Relaxed surfaces of ScTiLiLa4O10 (P21)

Miller indices refer to the conventional cell with roughly a = 5.6 Å, b = 5.6 Å, c = 14.5 Å, beta = 101.1°. A slab's termination, or an adsorbate's site, needn't be the most stable one. Unless it was free, the lattice is the bulk crystal's, which may come from another functional.

A (001) slab (8 La, 2 Li, 20 O, 2 Sc and 2 Ti atoms), relaxed in r2SCAN:
34
Lattice="5.6263 0 0 0 5.6477 0 0 0 28.3145" pbc="T T F"
O 0.485 1.75 7.807
O 2.412 4.474 8.174
La 2.569 1.255 8.428
La 0.107 3.914 8.384
O 3.926 2.671 9.761
O 4.455 5.34 9.81
Ti 2.926 4.27 10.118
Li 5.49 1.442 10.247
O 1.259 3.179 10.338
O 1.762 0.261 10.421
O 3.298 4.161 12.048
La 2.787 1.676 12.119
La 0.097 4.596 12.059
O 5.084 1.286 12.172
O 1.667 0.334 13.716
O 1.125 3.176 13.723
Sc 5.617 1.497 14.127
Sc 2.804 4.29 14.187
O 3.938 2.611 14.591
O 4.48 5.452 14.598
O 2.271 4.5 16.142
La 5.6 4.11 16.196
La 2.91 1.19 16.255
O 0.485 1.626 16.266
O 4.576 5.526 17.894
O 4.073 2.608 17.976
Li 2.677 4.345 18.067
Ti 0.113 1.516 18.197
O 1.642 0.446 18.504
O 1.113 3.115 18.554
La 2.92 1.872 19.93
La 5.382 4.532 19.887
O 5.226 1.312 20.141
O 3.298 4.036 20.507

A (101) slab (24 La, 6 Li, 60 O, 6 Sc and 6 Ti atoms), relaxed in r2SCAN:
102
Lattice="5.6263 0 0 0 16.6296 0 0 0 31.793" pbc="T T F"
Li 0.052 9.495 8.201
O 5.258 11.165 8.854
O 4.423 8.389 8.962
O 1.629 9.059 9.037
La 2.933 11.184 8.962
O 3.677 13.514 9.127
O 2.476 6.285 9.432
La 0.133 6.522 9.695
Sc 5.474 12.954 9.835
Ti 2.916 8.011 9.994
La 5.34 2.457 10.624
O 1.642 12.056 10.57
O 0.473 14.678 10.795
O 4.161 0.262 10.914
O 1.243 0.781 10.929
O 0.353 4.663 11.045
La 2.898 14.622 11.049
La 0.092 9.829 11.089
O 3.299 9.802 11.116
O 3.251 3.055 11.213
O 4.097 7.165 11.368
O 1.327 7.718 11.386
O 4.53 12.386 11.471
La 2.709 5.153 11.775
Ti 0.085 16.214 11.76
Sc 2.805 11.549 12.313
La 2.818 1.266 12.783
Li 5.509 6.786 12.765
O 1.158 10.568 13.033
O 4.401 15.38 13.038
O 5.306 1.699 13.076
O 2.29 13.323 13.052
O 1.397 15.986 13.149
La 2.784 8.381 13.409
La 5.62 13.251 13.482
O 4.282 5.487 13.793
O 1.602 6.149 13.867
O 5.063 8.315 13.858
O 3.962 11.043 13.924
O 2.437 3.374 14.157
Li 2.732 14.841 14.204
La 0.045 3.588 14.449
Sc 5.625 10.076 14.704
Ti 2.888 5.209 15.05
La 5.507 16.475 15.093
O 1.682 9.082 15.4
O 4.173 13.908 15.533
O 3.176 0.281 15.58
O 1.254 14.514 15.583
O 0.498 11.936 15.691
La 0.105 6.981 15.823
La 2.918 11.775 15.97
O 3.311 6.82 16.102
O 0.363 1.846 16.213
O 4.067 4.242 16.21
O 1.36 4.848 16.26
O 4.495 9.674 16.393
La 2.694 2.281 16.7
Ti 0.074 13.547 16.743
Sc 2.812 8.68 17.089
La 2.858 15.168 17.344
Li 5.545 3.915 17.589
O 5.25 15.382 17.636
O 1.149 7.713 17.869
O 2.25 10.441 17.936
O 4.415 12.607 17.926
O 1.469 13.269 18
La 2.807 5.505 18.311
La 5.598 10.375 18.384
O 4.21 2.77 18.644
O 2.493 0.427 18.717
O 5.103 5.433 18.741
O 1.587 3.375 18.755
O 3.972 8.188 18.76
La 0.005 0.86 19.01
Li 2.696 11.97 19.028
Sc 5.618 7.207 19.48
Ti 2.898 2.542 20.033
La 5.522 13.603 20.018
O 1.717 6.37 20.322
O 4.14 11.038 20.407
O 1.284 11.591 20.425
O 0.438 15.701 20.58
La 0.085 4.134 20.744
La 2.905 8.927 20.704
O 0.485 8.954 20.677
O 3.166 14.093 20.748
O 4.056 1.346 20.864
O 1.348 1.864 20.879
O 3.286 4.078 20.998
O 4.456 6.7 21.223
La 2.527 16.299 21.169
Ti 0.103 10.745 21.799
Sc 2.661 5.802 21.958
La 2.946 12.234 22.098
O 5.289 12.471 22.361
O 0.863 5.242 22.666
La 0.12 7.572 22.831
O 4.442 9.697 22.756
O 1.609 10.367 22.831
O 2.445 7.591 22.939
Li 2.865 9.261 23.592

A (11-4) slab (32 La, 8 Li, 80 O, 8 Sc and 8 Ti atoms), relaxed in r2SCAN with the first 54 atoms held:
136
Lattice="7.9719 0 0 1.9892 19.9211 0 0 0 26.7833" pbc="T T F"
O 8.871 9.254 11.699
La 6.837 15.111 11.65
O 3.095 17.798 11.651
Li 8.901 17.76 11.809
La 1.08 0.498 11.891
La 5.23 0.499 11.94
Sc 6.937 3.502 11.948
O 0.97 4.068 11.904
La 2.881 15.247 11.859
Ti 5.048 17.811 11.945
O 4.962 2.885 12.012
Sc 2.966 3.435 11.993
La 0.82 6.418 12.028
La 4.842 6.556 12.123
Li 2.885 9.024 12.056
Ti 7.004 9.159 12.111
La 4.901 11.639 12.18
La 9.132 11.695 12.169
O 5.045 9.097 12.348
O 6.889 17.617 12.321
O 6.559 5.185 13.092
O 2.701 7.296 13.065
O 7.131 10.731 13.149
O 2.428 1.882 13.176
O 4.745 16.045 13.201
O 2.671 13.262 13.253
O 9.153 19.376 13.251
O 4.812 18.858 13.53
O 7.354 7.954 13.575
O 7.041 13.904 13.601
O 9.427 16.159 13.63
O 7.237 2.266 13.736
O 3.322 4.522 13.734
O 2.79 10.437 13.703
O 5.077 0.658 14.506
La 2.836 17.892 14.505
O 4.87 12.035 14.553
Li 2.911 0.621 14.664
La 5.05 3.279 14.746
La 6.851 18.029 14.714
Ti 7.03 0.672 14.8
La 1.229 3.281 14.795
Sc 6.937 6.216 14.848
Sc 2.936 6.284 14.803
O 4.941 6.849 14.759
O 0.961 5.666 14.867
La 4.791 9.199 14.883
Li 6.856 11.805 14.911
La 8.813 9.338 14.978
Ti 3.003 11.94 14.966
La 8.872 14.421 15.035
La 5.131 14.477 15.024
O 0.898 0.478 15.176
O 9.016 11.879 15.203
O 9.079 16.753 8.137
O 3.034 4.794 8.151
O 6.875 8.364 8.159
O 5.067 18.637 8.2
O 7.136 2.721 8.272
O 4.892 11.446 8.289
O 8.892 11.302 8.433
O 2.882 8.147 8.695
La 2.903 12.326 8.941
O 7.109 14.945 8.933
La 6.898 12.334 8.998
La 6.98 17.687 9.048
Sc 3.001 0.557 9.133
Sc 6.987 0.944 9.13
O 4.911 1.16 9.071
La 5.075 9.07 9.117
La 3.057 17.762 9.139
O 0.94 0.165 9.241
La 4.946 3.638 9.183
Ti 3.04 6.3 9.175
La 8.713 8.973 9.188
O 2.895 14.903 9.204
Ti 8.963 15.227 9.199
La 0.893 3.909 9.283
Li 6.752 6.55 9.436
Li 4.897 14.93 9.443
O 4.83 6.615 9.503
O 1.116 6.331 9.625
O 2.59 2.355 10.141
O 8.438 19.02 10.164
O 6.711 4.607 10.259
O 5.14 16.592 10.397
O 6.66 10.582 10.514
O 8.836 13.498 10.494
O 8.855 16.206 10.712
O 3.062 11.076 10.808
O 5.204 13.576 10.8
O 3.231 5.223 10.87
O 6.86 7.678 10.94
O 5.255 19.412 10.889
O 7.234 1.677 10.968
O 2.65 8.036 15.859
O 6.679 10.159 15.939
O 6.904 15.979 15.95
O 3.194 2.137 15.969
O 6.458 4.601 15.954
O 3.106 13.574 15.96
O 8.727 18.73 16
O 3.337 10.763 16.402
O 6.813 1.556 16.503
O 3.06 16.612 16.452
O 3.211 4.872 16.558
O 7.254 7.393 16.617
O 6.833 13.355 16.604
O 5.419 18.866 16.551
La 4.777 0.745 17.345
O 1.128 3.315 17.423
La 0.994 0.77 17.55
Ti 3.079 3.225 17.482
Li 6.749 3.628 17.607
La 0.857 5.893 17.624
O 1.005 9.567 17.613
Ti 6.917 15.021 17.579
La 5.135 6.166 17.664
Sc 2.884 8.723 17.712
O 4.931 8.688 17.721
Sc 6.886 9.277 17.674
Li 2.911 14.272 17.744
O 8.82 14.797 17.701
La 8.89 11.932 17.773
La 4.89 12.053 17.776
La 9.13 17.239 17.784
O 4.857 3.139 17.895
O 5.055 14.827 17.871
La 4.697 17.264 18.034
O 2.907 1.465 18.487
O 2.717 6.975 18.529
O 6.788 11.083 18.643
O 6.963 16.689 18.562
O 2.797 18.589 18.632
O 6.912 5.384 18.672
O 2.89 12.545 18.685

A (10-3) slab (24 La, 6 Li, 60 O, 6 Sc and 6 Ti atoms), relaxed in r2SCAN:
102
Lattice="5.6263 0 0 0 20.1224 0 0 0 27.1843" pbc="T T F"
O 3.237 14.537 7.316
Li 5.581 8.133 8.281
O 0.362 16.251 8.292
La 2.813 16.425 8.254
O 4.197 18.642 8.495
Sc 2.965 13.145 8.63
O 2.469 4.674 8.66
O 4.331 6.846 8.656
O 1.286 19.005 8.654
La 5.385 0.683 8.791
La 0.138 4.905 8.937
O 5.043 9.705 9.028
O 1.494 7.394 9.051
Ti 0.044 17.753 9.26
La 2.823 9.455 9.403
O 1.833 11.626 9.391
O 3.247 1.132 9.465
Ti 2.913 6.216 9.648
O 4.574 12.747 9.7
O 0.344 2.73 9.765
O 2.388 14.514 9.917
La 0.056 14.722 10.246
Sc 0.032 11.09 10.34
O 4.289 16.848 10.405
La 2.718 3.031 10.545
O 1.358 17.209 10.628
La 2.834 19.162 10.574
O 4.145 5.104 10.72
O 5.351 19.629 10.937
O 1.395 5.511 10.966
O 3.325 7.683 11.122
La 0.083 7.529 11.324
O 1.188 9.634 11.365
Li 2.776 15.965 11.4
O 3.944 10.583 11.486
Li 5.573 4.357 11.999
La 2.909 12.628 11.969
O 0.465 12.533 12.12
O 4.229 14.699 12.285
O 2.491 0.728 12.474
O 1.307 15.131 12.512
O 4.222 2.962 12.58
Sc 2.845 9.172 12.573
La 5.519 17.246 12.604
La 0.075 0.995 12.727
O 1.505 3.403 12.884
La 2.852 5.607 13.105
O 3.15 17.466 13.167
O 5.163 5.752 13.281
Ti 0.077 13.987 13.415
O 1.724 7.681 13.513
O 4.538 8.67 13.671
Ti 2.89 2.365 13.769
O 2.35 10.6 13.903
O 0.337 19.008 14.017
La 0.039 10.744 14.08
O 4.318 12.948 14.301
La 2.888 15.356 14.457
Sc 0.032 7.179 14.611
O 1.409 13.389 14.604
La 2.706 19.228 14.58
O 4.12 1.22 14.672
O 5.304 15.623 14.711
O 1.415 1.652 14.899
O 3.278 3.819 15.065
La 0.095 3.723 15.215
Li 2.76 11.994 15.186
O 1.13 5.769 15.698
Li 5.59 0.386 15.785
O 4.001 6.718 15.819
La 2.896 8.823 15.861
O 0.512 8.668 16.062
O 4.208 10.841 16.218
O 2.537 16.845 16.247
O 1.332 11.248 16.464
La 5.531 13.32 16.639
La 0.021 17.312 16.61
O 4.171 19.265 16.556
Sc 2.845 5.262 16.844
O 1.475 19.625 16.779
La 2.869 1.629 16.939
O 5.201 1.838 17.267
O 3.158 13.621 17.42
O 1.761 3.605 17.485
Ti 0.1 10.135 17.536
O 0.434 15.219 17.719
O 4.646 4.725 17.793
La 0.009 6.896 17.782
Ti 2.857 18.721 17.924
O 4.307 8.957 18.134
O 2.229 6.647 18.156
La 2.951 11.447 18.247
La 2.572 15.668 18.394
O 1.518 9.505 18.529
O 5.282 11.677 18.524
O 4.099 17.469 18.53
Sc 0.152 3.206 18.554
O 1.384 17.831 18.689
O 3.175 0.101 18.892
Li 2.768 8.218 18.903
La 0 20.049 18.93
O 0.423 1.815 19.868
